Relaxed structures from a DFT study of an adlayer of atomic C on Mo/Si-terminated tetragonal MoSi2(110)

They can include metastable forms and reference structures, such as a clean host or a free molecule. Learned potentials proposed many of the starting structures, and made any amorphous part.

A slab (C11Mo28Si56), relaxed in rev-vdW-DF2 with the first 42 atoms held:
95
Lattice="12.0174 0 0 -6.0044 10.4182 0 0 0 22.5" pbc="T T F"
Si 10.746 0.245 6
Mo 8.155 0.744 6
Si 5.564 1.243 6
Si 3.021 1.733 6
Mo 0.43 2.232 6
Si 9.857 2.732 6
Si 7.314 3.222 6
Mo 4.723 3.721 6
Si 2.132 4.22 6
Si -0.411 4.71 6
Mo -3.002 5.209 6
Si 6.424 5.708 6
Si 3.881 6.198 6
Mo 1.29 6.697 6
Si -1.301 7.197 6
Si -3.844 7.686 6
Mo 5.583 8.186 6
Si 2.992 8.685 6
Si 0.449 9.175 6
Mo -2.142 9.674 6
Si -4.733 10.173 6
Mo 0 0 8.274
Si 9.426 0.499 8.274
Si 6.884 0.989 8.274
Mo 4.293 1.488 8.274
Si 1.702 1.988 8.274
Si -0.841 2.477 8.274
Mo 8.585 2.977 8.274
Si 5.994 3.476 8.274
Si 3.451 3.966 8.274
Mo 0.86 4.465 8.274
Si -1.731 4.964 8.274
Si 7.744 5.454 8.274
Mo 5.153 5.953 8.274
Si 2.562 6.452 8.274
Si 0.019 6.942 8.274
Mo -2.572 7.441 8.274
Si 6.854 7.941 8.274
Si 4.312 8.431 8.274
Mo 1.721 8.93 8.274
Si -0.871 9.429 8.274
Si -3.413 9.919 8.274
Mo 8.11 0.751 10.519
Si 2.985 1.758 10.483
Mo 0.436 2.289 10.527
Si 9.886 2.696 10.532
Mo 4.705 3.715 10.478
Si 2.171 4.272 10.499
Si -0.411 4.744 10.54
Mo -2.982 5.183 10.513
Si 6.453 5.691 10.487
Mo 1.309 6.719 10.534
Si -3.889 7.683 10.509
Mo 5.601 8.176 10.477
Si 10.722 0.233 10.606
Si 5.564 1.243 10.605
Si 7.271 3.208 10.576
Si 3.909 6.211 10.615
Si -1.289 7.22 10.582
Si 3.05 8.695 10.601
Si 0.418 9.19 10.554
Mo -2.157 9.676 10.56
Si -4.763 10.202 10.555
C 1.387 6.67 12.581
Mo 4.057 1.273 12.721
Mo 8.705 2.889 12.718
Si 3.507 3.846 12.716
Mo 0.962 4.672 12.686
Si 7.815 5.255 12.651
Mo 5.39 5.731 12.747
Mo -0.022 0.08 12.776
Si 1.661 2.331 12.846
Si -1.695 4.857 12.774
Mo -2.673 7.485 12.787
Mo 1.619 8.784 12.788
Si -3.659 9.739 12.761
Si 7.113 0.92 12.913
Si -0.732 2.685 12.889
C -1.787 9.402 12.894
C 6.788 3.762 13.009
Si 6.292 8.119 13.008
Si 3.809 7.66 13.281
C 10.084 1.483 13.531
C 7.369 6.768 13.508
C 2.071 0.832 13.674
Si 3.508 10.196 13.688
C -1.432 6.34 13.795
C 4.925 9.074 13.953
Si 5.504 3.025 14.07
Si -0.424 9.797 14.101
C 5.705 1.221 14.192
Si 0.293 6.759 14.215
C 4.466 4.503 14.329
Si 3.075 5.669 14.506
C 0.655 8.472 14.617

A slab (C12Mo28Si56), relaxed in rev-vdW-DF2 with the first 42 atoms held:
96
Lattice="12.0174 0 0 -6.0044 10.4182 0 0 0 22.5" pbc="T T F"
Si 10.746 0.245 6
Mo 8.155 0.744 6
Si 5.564 1.243 6
Si 3.021 1.733 6
Mo 0.43 2.232 6
Si 9.857 2.732 6
Si 7.314 3.222 6
Mo 4.723 3.721 6
Si 2.132 4.22 6
Si -0.411 4.71 6
Mo -3.002 5.209 6
Si 6.424 5.708 6
Si 3.881 6.198 6
Mo 1.29 6.697 6
Si -1.301 7.197 6
Si -3.844 7.686 6
Mo 5.583 8.186 6
Si 2.992 8.685 6
Si 0.449 9.175 6
Mo -2.142 9.674 6
Si -4.733 10.173 6
Mo 0 0 8.274
Si 9.426 0.499 8.274
Si 6.884 0.989 8.274
Mo 4.293 1.488 8.274
Si 1.702 1.988 8.274
Si -0.841 2.477 8.274
Mo 8.585 2.977 8.274
Si 5.994 3.476 8.274
Si 3.451 3.966 8.274
Mo 0.86 4.465 8.274
Si -1.731 4.964 8.274
Si 7.744 5.454 8.274
Mo 5.153 5.953 8.274
Si 2.562 6.452 8.274
Si 0.019 6.942 8.274
Mo -2.572 7.441 8.274
Si 6.854 7.941 8.274
Si 4.312 8.431 8.274
Mo 1.721 8.93 8.274
Si -0.871 9.429 8.274
Si -3.413 9.919 8.274
Si -1.316 7.042 10.392
Si 0.47 9.352 10.412
Mo 8.146 0.737 10.469
Si 2.956 1.734 10.475
Mo 0.437 2.254 10.5
Si 9.9 2.71 10.53
Mo -2.969 5.189 10.486
Si 3.867 6.181 10.539
Mo 1.271 6.705 10.489
Si 3.025 8.734 10.545
Mo -2.154 9.716 10.545
Si 10.732 0.261 10.565
Si 5.595 1.279 10.584
Si 7.328 3.225 10.648
Mo 4.73 3.678 10.58
Si 2.138 4.258 10.6
Si -0.399 4.713 10.564
Si 6.471 5.678 10.557
Mo 5.588 8.168 10.595
Si -4.738 10.165 10.568
Si -3.835 7.638 10.716
C -0.114 7.976 11.549
Mo 4.214 1.471 12.696
Mo 5.113 5.713 12.75
Mo -1.843 7.678 12.739
Si 4.014 7.981 12.741
Mo 1.623 8.852 12.676
C -1.762 9.76 12.718
Mo -0.001 0.102 12.776
Si 7.108 0.87 12.814
Si 1.639 2.201 12.768
Mo 8.714 2.844 12.796
C 5.179 3.488 12.8
Mo 0.798 4.489 12.776
Si -1.804 4.878 12.758
Si -0.808 2.641 12.867
Si 3.347 3.827 12.907
Si -3.616 9.533 12.86
Si 1.932 6.593 13.238
Si 6.422 8.043 13.238
C 10.119 1.286 13.385
C 1.913 0.69 13.656
C 3.147 5.392 13.741
C 6.65 6.394 13.892
Si 6.394 2.841 14.045
C 5.015 9.08 13.962
Si -0.39 9.768 14.002
Si 3.499 10.087 13.981
C -2.236 6.132 14.168
C 0 8 14.204
C 5.702 1.158 14.283
Si 8.088 5.453 14.387
C 7.879 3.691 14.509
Si -0.395 6.215 14.472

A slab (C12Mo28Si56), relaxed in rev-vdW-DF2 with the first 42 atoms held:
96
Lattice="12.0174 0 0 -6.0044 10.4182 0 0 0 22.5" pbc="T T F"
Si 10.746 0.245 6
Mo 8.155 0.744 6
Si 5.564 1.243 6
Si 3.021 1.733 6
Mo 0.43 2.232 6
Si 9.857 2.732 6
Si 7.314 3.222 6
Mo 4.723 3.721 6
Si 2.132 4.22 6
Si -0.411 4.71 6
Mo -3.002 5.209 6
Si 6.424 5.708 6
Si 3.881 6.198 6
Mo 1.29 6.697 6
Si -1.301 7.197 6
Si -3.844 7.686 6
Mo 5.583 8.186 6
Si 2.992 8.685 6
Si 0.449 9.175 6
Mo -2.142 9.674 6
Si -4.733 10.173 6
Mo 0 0 8.274
Si 9.426 0.499 8.274
Si 6.884 0.989 8.274
Mo 4.293 1.488 8.274
Si 1.702 1.988 8.274
Si -0.841 2.477 8.274
Mo 8.585 2.977 8.274
Si 5.994 3.476 8.274
Si 3.451 3.966 8.274
Mo 0.86 4.465 8.274
Si -1.731 4.964 8.274
Si 7.744 5.454 8.274
Mo 5.153 5.953 8.274
Si 2.562 6.452 8.274
Si 0.019 6.942 8.274
Mo -2.572 7.441 8.274
Si 6.854 7.941 8.274
Si 4.312 8.431 8.274
Mo 1.721 8.93 8.274
Si -0.871 9.429 8.274
Si -3.413 9.919 8.274
Si 3.884 6.193 10.421
Mo 8.13 0.714 10.484
Si 2.978 1.771 10.496
Mo 0.44 2.286 10.497
Si 2.146 4.266 10.535
Si -0.441 4.716 10.49
Mo -2.979 5.212 10.505
Si 6.489 5.717 10.517
Mo 1.264 6.711 10.521
Mo 5.589 8.178 10.54
Si -4.738 10.224 10.52
Si 10.721 0.26 10.593
Si 5.599 1.209 10.581
Si 9.868 2.701 10.553
Si 7.31 3.2 10.636
Mo 4.714 3.691 10.579
Si -1.26 7.179 10.62
Si -3.867 7.665 10.575
Si 3.009 8.703 10.601
Si 0.44 9.19 10.587
Mo -2.134 9.649 10.556
C 0.202 6.868 12.298
Mo 0.083 0.18 12.734
Mo 4.151 1.325 12.728
Si 3.432 4.414 12.735
Mo 0.874 4.67 12.672
Si 4.131 7.793 12.701
Si -3.548 9.747 12.685
Si 1.728 2.391 12.784
Mo 8.694 2.809 12.775
Si -1.793 4.805 12.759
Mo -2.606 7.49 12.752
Mo 1.689 8.649 12.838
C -1.678 9.444 12.771
Si 7.273 0.72 12.907
Si -0.747 2.664 12.862
C 4.921 3.356 12.868
Mo 6.018 5.275 12.892
Si 6.643 8.147 12.896
C 4.205 6.048 13.446
C 10.121 1.351 13.464
C 2.094 0.846 13.577
C 7.428 6.721 13.62
C 5.152 8.971 13.793
Si 3.661 10.023 13.845
Si 6.332 2.717 13.92
Si 2.38 6.362 13.896
Si -0.282 6.684 14.112
Si -0.381 9.655 14.068
C 5.749 1.04 14.214
C 7.487 4.03 14.214
C -1.983 5.991 14.208
Si 8.305 5.577 14.674
C 0.48 8.231 14.684

A slab (C12Mo28Si56), relaxed in rev-vdW-DF2 with the first 42 atoms held:
96
Lattice="12.0174 0 0 -6.0044 10.4182 0 0 0 22.5" pbc="T T F"
Si 10.746 0.245 6
Mo 8.155 0.744 6
Si 5.564 1.243 6
Si 3.021 1.733 6
Mo 0.43 2.232 6
Si 9.857 2.732 6
Si 7.314 3.222 6
Mo 4.723 3.721 6
Si 2.132 4.22 6
Si -0.411 4.71 6
Mo -3.002 5.209 6
Si 6.424 5.708 6
Si 3.881 6.198 6
Mo 1.29 6.697 6
Si -1.301 7.197 6
Si -3.844 7.686 6
Mo 5.583 8.186 6
Si 2.992 8.685 6
Si 0.449 9.175 6
Mo -2.142 9.674 6
Si -4.733 10.173 6
Mo 0 0 8.274
Si 9.426 0.499 8.274
Si 6.884 0.989 8.274
Mo 4.293 1.488 8.274
Si 1.702 1.988 8.274
Si -0.841 2.477 8.274
Mo 8.585 2.977 8.274
Si 5.994 3.476 8.274
Si 3.451 3.966 8.274
Mo 0.86 4.465 8.274
Si -1.731 4.964 8.274
Si 7.744 5.454 8.274
Mo 5.153 5.953 8.274
Si 2.562 6.452 8.274
Si 0.019 6.942 8.274
Mo -2.572 7.441 8.274
Si 6.854 7.941 8.274
Si 4.312 8.431 8.274
Mo 1.721 8.93 8.274
Si -0.871 9.429 8.274
Si -3.413 9.919 8.274
Si 6.461 5.745 10.444
Mo 8.099 0.751 10.499
Si 2.998 1.774 10.5
Mo 0.462 2.253 10.463
Si 7.285 3.217 10.532
Si 2.16 4.226 10.502
Mo -3.009 5.219 10.47
Si 3.899 6.175 10.509
Mo 1.319 6.705 10.545
Si -3.865 7.688 10.502
Mo 5.565 8.192 10.528
Si -4.747 10.207 10.516
Si 10.706 0.304 10.649
Si 5.563 1.23 10.577
Mo 4.779 3.719 10.607
Si -0.449 4.69 10.579
Si 3.028 8.735 10.554
Si 0.425 9.179 10.604
Mo -2.137 9.661 10.582
Si 9.887 2.731 10.66
Si -1.273 7.163 10.657
C 6.442 3.836 12.366
Mo 4.02 1.336 12.727
Si 1.543 2.236 12.729
Mo 8.527 3.015 12.72
Mo 0.842 4.55 12.729
Si 7.787 5.25 12.651
Mo 5.247 5.756 12.717
Si 2.781 6.281 12.717
Si 6.802 8.057 12.721
C 0.996 6.669 12.763
Mo -2.665 7.48 12.775
Si 4.22 8.199 12.799
Mo 1.696 8.753 12.799
C -1.696 9.4 12.808
Si -3.549 9.754 12.764
Mo -5.954 10.417 12.768
Si 7.455 0.844 12.98
Si 3.351 3.858 13.013
Si 10.778 2.044 13.309
C 7.183 6.589 13.638
C 2.091 0.833 13.663
Si -1.864 4.595 13.775
C 5.85 1.272 13.925
Si 5.665 3.07 13.856
C -0.331 3.547 13.915
C 9.064 1.546 14.038
Si -0.38 9.891 14.008
Si -0.158 7.109 14.116
C 4.991 9.291 14.065
Si 3.405 10.16 14.112
C -1.764 6.346 14.166
C 4.565 4.484 14.262
C 0.604 8.606 14.695

A slab (C13Mo28Si56), relaxed in rev-vdW-DF2 with the first 42 atoms held:
97
Lattice="12.0174 0 0 -6.0044 10.4182 0 0 0 22.5" pbc="T T F"
Si 10.746 0.245 6
Mo 8.155 0.744 6
Si 5.564 1.243 6
Si 3.021 1.733 6
Mo 0.43 2.232 6
Si 9.857 2.732 6
Si 7.314 3.222 6
Mo 4.723 3.721 6
Si 2.132 4.22 6
Si -0.411 4.71 6
Mo -3.002 5.209 6
Si 6.424 5.708 6
Si 3.881 6.198 6
Mo 1.29 6.697 6
Si -1.301 7.197 6
Si -3.844 7.686 6
Mo 5.583 8.186 6
Si 2.992 8.685 6
Si 0.449 9.175 6
Mo -2.142 9.674 6
Si -4.733 10.173 6
Mo 0 0 8.274
Si 9.426 0.499 8.274
Si 6.884 0.989 8.274
Mo 4.293 1.488 8.274
Si 1.702 1.988 8.274
Si -0.841 2.477 8.274
Mo 8.585 2.977 8.274
Si 5.994 3.476 8.274
Si 3.451 3.966 8.274
Mo 0.86 4.465 8.274
Si -1.731 4.964 8.274
Si 7.744 5.454 8.274
Mo 5.153 5.953 8.274
Si 2.562 6.452 8.274
Si 0.019 6.942 8.274
Mo -2.572 7.441 8.274
Si 6.854 7.941 8.274
Si 4.312 8.431 8.274
Mo 1.721 8.93 8.274
Si -0.871 9.429 8.274
Si -3.413 9.919 8.274
Si 0.486 9.381 10.373
Si 10.731 0.283 10.508
Mo 8.146 0.749 10.478
Si 2.953 1.671 10.504
Mo 0.44 2.276 10.529
Si 9.907 2.731 10.512
Si 2.148 4.259 10.538
Mo 9.031 5.157 10.451
Si 3.886 6.216 10.524
Mo 1.29 6.717 10.478
Si -1.397 7.018 10.459
Mo 5.557 8.193 10.498
Si 5.594 1.284 10.582
Si 7.306 3.239 10.623
Mo 4.716 3.692 10.558
Si -0.382 4.731 10.609
Si 6.484 5.706 10.607
Si -3.856 7.654 10.596
Si 3.022 8.746 10.586
Mo -2.116 9.645 10.623
Si -4.736 10.114 10.666
C -0.22 8.062 11.471
Mo 4.307 1.519 12.676
Si 1.708 2.145 12.748
Mo 8.714 2.881 12.745
C 5.283 3.553 12.688
Mo 5.086 5.769 12.745
Mo 11.856 0.06 12.803
Si 7.062 0.897 12.814
Si -0.908 2.523 12.814
Si 3.417 3.784 12.825
Si -1.785 4.995 12.774
Si 2.666 6.721 12.782
Si 4.525 8.219 12.781
Mo 1.435 8.795 12.769
Mo 0.899 4.67 12.912
C -2.089 9.774 13.049
Mo -1.45 7.785 13.135
C 9.951 1.159 13.232
C 3.091 5.272 13.724
C 1.372 0.842 13.922
C -2.496 6.348 13.883
Si -3.782 9.704 13.871
Si 6.428 2.962 13.989
C 0.172 3.385 14.015
Si 3.379 10.042 14.041
C 6.446 6.585 14.05
Si -0.505 10.011 14.166
C 5.729 1.335 14.339
Si 7.915 5.585 14.276
C 4.968 9.172 14.35
C 7.907 3.823 14.416
Si 0.755 6.781 14.569
Si 6.545 8.315 14.577
C -0.024 8.386 14.631

A slab (C13Mo28Si56), relaxed in rev-vdW-DF2 with the first 42 atoms held:
97
Lattice="12.0174 0 0 -6.0044 10.4182 0 0 0 22.5" pbc="T T F"
Si 10.746 0.245 6
Mo 8.155 0.744 6
Si 5.564 1.243 6
Si 3.021 1.733 6
Mo 0.43 2.232 6
Si 9.857 2.732 6
Si 7.314 3.222 6
Mo 4.723 3.721 6
Si 2.132 4.22 6
Si -0.411 4.71 6
Mo -3.002 5.209 6
Si 6.424 5.708 6
Si 3.881 6.198 6
Mo 1.29 6.697 6
Si -1.301 7.197 6
Si -3.844 7.686 6
Mo 5.583 8.186 6
Si 2.992 8.685 6
Si 0.449 9.175 6
Mo -2.142 9.674 6
Si -4.733 10.173 6
Mo 0 0 8.274
Si 9.426 0.499 8.274
Si 6.884 0.989 8.274
Mo 4.293 1.488 8.274
Si 1.702 1.988 8.274
Si -0.841 2.477 8.274
Mo 8.585 2.977 8.274
Si 5.994 3.476 8.274
Si 3.451 3.966 8.274
Mo 0.86 4.465 8.274
Si -1.731 4.964 8.274
Si 7.744 5.454 8.274
Mo 5.153 5.953 8.274
Si 2.562 6.452 8.274
Si 0.019 6.942 8.274
Mo -2.572 7.441 8.274
Si 6.854 7.941 8.274
Si 4.312 8.431 8.274
Mo 1.721 8.93 8.274
Si -0.871 9.429 8.274
Si -3.413 9.919 8.274
Si -0.454 4.682 10.419
Si 6.492 5.703 10.433
Mo 8.138 0.72 10.476
Si 2.973 1.748 10.48
Mo 0.456 2.275 10.524
Si 9.891 2.679 10.524
Mo -2.983 5.19 10.464
Si -1.278 7.226 10.475
Mo 5.616 8.186 10.536
Mo -2.121 9.671 10.538
Si -4.734 10.193 10.533
Si 10.736 0.245 10.589
Si 5.605 1.212 10.575
Mo 4.731 3.685 10.622
Si 3.905 6.201 10.57
Mo 1.233 6.723 10.589
Si -3.876 7.648 10.564
Si 3.031 8.708 10.577
Si 0.457 9.181 10.632
Si 7.337 3.205 10.664
Si 2.149 4.289 10.665
C -0.457 6.641 12.221
Mo 4.166 1.448 12.724
C 5.261 3.431 12.735
Si -1.85 4.891 12.736
Mo 5.348 5.722 12.69
Mo -2.49 7.39 12.651
Si 4.216 7.971 12.714
C -1.663 9.437 12.711
Si -3.517 9.64 12.703
Mo 0.103 0.112 12.761
Si 1.699 2.283 12.836
Mo 8.772 2.792 12.808
Mo 0.679 4.796 12.753
Si 7.306 0.793 12.875
Si -0.797 2.594 12.875
Mo 1.836 8.828 12.868
Si 3.501 3.925 13.086
Si 6.625 8.083 13.135
C 10.19 1.217 13.401
Si 2.284 6.52 13.431
C 2.119 0.73 13.573
C 7.214 6.453 13.557
C 0.583 3.295 13.924
C 3.714 5.532 13.927
Si -0.326 9.73 13.943
Si 6.462 2.787 13.967
C 5.236 9.008 14.006
Si 3.717 10.008 14.024
C 5.737 1.116 14.159
Si -0.324 6.66 14.175
C -2.049 6.023 14.307
C 0.555 8.234 14.418
C 7.927 3.645 14.514
Si 8.27 5.396 14.537

A slab (C13Mo28Si56), relaxed in rev-vdW-DF2 with the first 42 atoms held:
97
Lattice="12.0174 0 0 -6.0044 10.4182 0 0 0 22.5" pbc="T T F"
Si 10.746 0.245 6
Mo 8.155 0.744 6
Si 5.564 1.243 6
Si 3.021 1.733 6
Mo 0.43 2.232 6
Si 9.857 2.732 6
Si 7.314 3.222 6
Mo 4.723 3.721 6
Si 2.132 4.22 6
Si -0.411 4.71 6
Mo -3.002 5.209 6
Si 6.424 5.708 6
Si 3.881 6.198 6
Mo 1.29 6.697 6
Si -1.301 7.197 6
Si -3.844 7.686 6
Mo 5.583 8.186 6
Si 2.992 8.685 6
Si 0.449 9.175 6
Mo -2.142 9.674 6
Si -4.733 10.173 6
Mo 0 0 8.274
Si 9.426 0.499 8.274
Si 6.884 0.989 8.274
Mo 4.293 1.488 8.274
Si 1.702 1.988 8.274
Si -0.841 2.477 8.274
Mo 8.585 2.977 8.274
Si 5.994 3.476 8.274
Si 3.451 3.966 8.274
Mo 0.86 4.465 8.274
Si -1.731 4.964 8.274
Si 7.744 5.454 8.274
Mo 5.153 5.953 8.274
Si 2.562 6.452 8.274
Si 0.019 6.942 8.274
Mo -2.572 7.441 8.274
Si 6.854 7.941 8.274
Si 4.312 8.431 8.274
Mo 1.721 8.93 8.274
Si -0.871 9.429 8.274
Si -3.413 9.919 8.274
Mo 8.124 0.722 10.473
Si 2.96 1.755 10.456
Mo 0.441 2.259 10.479
Si 9.902 2.695 10.512
Si 2.132 4.292 10.538
Si -0.419 4.71 10.505
Mo -2.946 5.208 10.501
Si 6.511 5.691 10.513
Mo 1.246 6.734 10.496
Mo -2.137 9.68 10.549
Si -4.747 10.194 10.525
Si 10.707 0.242 10.58
Si 5.601 1.219 10.568
Mo 4.72 3.674 10.56
Si 3.899 6.174 10.588
Si -1.25 7.214 10.579
Si -3.875 7.656 10.583
Mo 5.59 8.188 10.569
Si 2.985 8.688 10.635
Si 0.438 9.196 10.625
Si 7.344 3.215 10.662
C -0.026 6.971 12.28
Mo 4.112 1.536 12.702
C 5.195 3.493 12.714
Si 3.41 4.035 12.722
Si -1.711 4.894 12.722
Mo 5.385 5.679 12.704
Mo -2.534 7.485 12.7
Si 4.084 7.833 12.724
C -1.744 9.507 12.731
Si -3.583 9.756 12.709
Mo 0.022 0.137 12.752
Si 1.594 2.398 12.79
Mo 8.782 2.792 12.781
Mo 0.955 4.954 12.777
Si 7.327 0.704 12.904
Si -0.834 2.557 12.875
Si 6.621 8.108 13.027
Mo 1.608 8.517 12.988
C 10.124 1.151 13.356
C 2.1 0.884 13.562
C 7.308 6.575 13.603
Si 6.479 2.892 13.884
C 0.42 3.458 13.871
C 5.16 8.968 13.879
Si -0.497 9.873 14.035
Si 3.621 9.935 14.007
C 5.783 1.227 14.069
C 1.652 6.464 14.102
C -1.887 6.064 14.217
Si 3.36 5.921 14.252
Si -0.166 6.897 14.258
C 7.951 3.755 14.409
Si 8.382 5.504 14.535
C 0.304 8.542 14.814

A slab (C14Mo28Si56), relaxed in rev-vdW-DF2 with the first 42 atoms held:
98
Lattice="12.0174 0 0 -6.0044 10.4182 0 0 0 22.5" pbc="T T F"
Si 10.746 0.245 6
Mo 8.155 0.744 6
Si 5.564 1.243 6
Si 3.021 1.733 6
Mo 0.43 2.232 6
Si 9.857 2.732 6
Si 7.314 3.222 6
Mo 4.723 3.721 6
Si 2.132 4.22 6
Si -0.411 4.71 6
Mo -3.002 5.209 6
Si 6.424 5.708 6
Si 3.881 6.198 6
Mo 1.29 6.697 6
Si -1.301 7.197 6
Si -3.844 7.686 6
Mo 5.583 8.186 6
Si 2.992 8.685 6
Si 0.449 9.175 6
Mo -2.142 9.674 6
Si -4.733 10.173 6
Mo 0 0 8.274
Si 9.426 0.499 8.274
Si 6.884 0.989 8.274
Mo 4.293 1.488 8.274
Si 1.702 1.988 8.274
Si -0.841 2.477 8.274
Mo 8.585 2.977 8.274
Si 5.994 3.476 8.274
Si 3.451 3.966 8.274
Mo 0.86 4.465 8.274
Si -1.731 4.964 8.274
Si 7.744 5.454 8.274
Mo 5.153 5.953 8.274
Si 2.562 6.452 8.274
Si 0.019 6.942 8.274
Mo -2.572 7.441 8.274
Si 6.854 7.941 8.274
Si 4.312 8.431 8.274
Mo 1.721 8.93 8.274
Si -0.871 9.429 8.274
Si -3.413 9.919 8.274
Mo 8.166 0.762 10.432
Mo -2.126 9.68 10.445
Si 10.671 0.23 10.527
Mo 0.433 2.232 10.537
Mo 4.723 3.726 10.463
Si 2.179 4.179 10.52
Mo 9 5.232 10.482
Si 3.927 6.234 10.503
Mo 1.289 6.709 10.541
Si -3.864 7.714 10.549
Mo 5.606 8.192 10.501
Si 0.504 9.227 10.531
Si -4.677 10.164 10.533
Si 5.616 1.259 10.622
Si 3.046 1.75 10.589
Si 9.849 2.758 10.569
Si 7.282 3.211 10.607
Si -0.476 4.724 10.554
Si 6.451 5.666 10.574
Si -1.302 7.179 10.574
Si 3.028 8.711 10.716
Si -0.864 9.219 12.518
Si 2.636 6.046 12.553
Si 1.731 1.602 12.743
Si -0.98 2.159 12.73
Mo 0.84 4.398 12.658
Mo 5.967 10.302 12.659
Mo 4.258 1.316 12.771
Mo 8.63 2.971 12.791
Mo 5.134 5.867 12.805
Mo -2.656 7.5 12.783
Si 6.756 7.725 12.792
Mo 1.659 8.763 12.83
Si 7.703 5.297 12.904
Si -0.26 6.681 13.036
Si 6.149 2.866 13.124
Si 3.603 10.327 13.597
Si 3.007 3.434 13.822
Si -1.459 4.312 13.84
Si 3.945 7.816 13.773
Si -3.852 9.566 13.826
Si 6.38 0.307 13.98
C 5.524 4.281 14.125
C 8.847 1.509 14.186
C 7.532 1.81 14.225
C 1.301 2.867 14.184
C -0.088 3.143 14.19
C -3.231 6.139 14.195
C 1.094 7.006 14.245
C -1.88 6.123 14.291
C 6.396 9.018 14.285
C 4.29 4.708 14.352
C 5.001 9.274 14.394
C 2.289 7.475 14.505
C 3.433 0.194 14.661
C 4.706 0.39 14.752
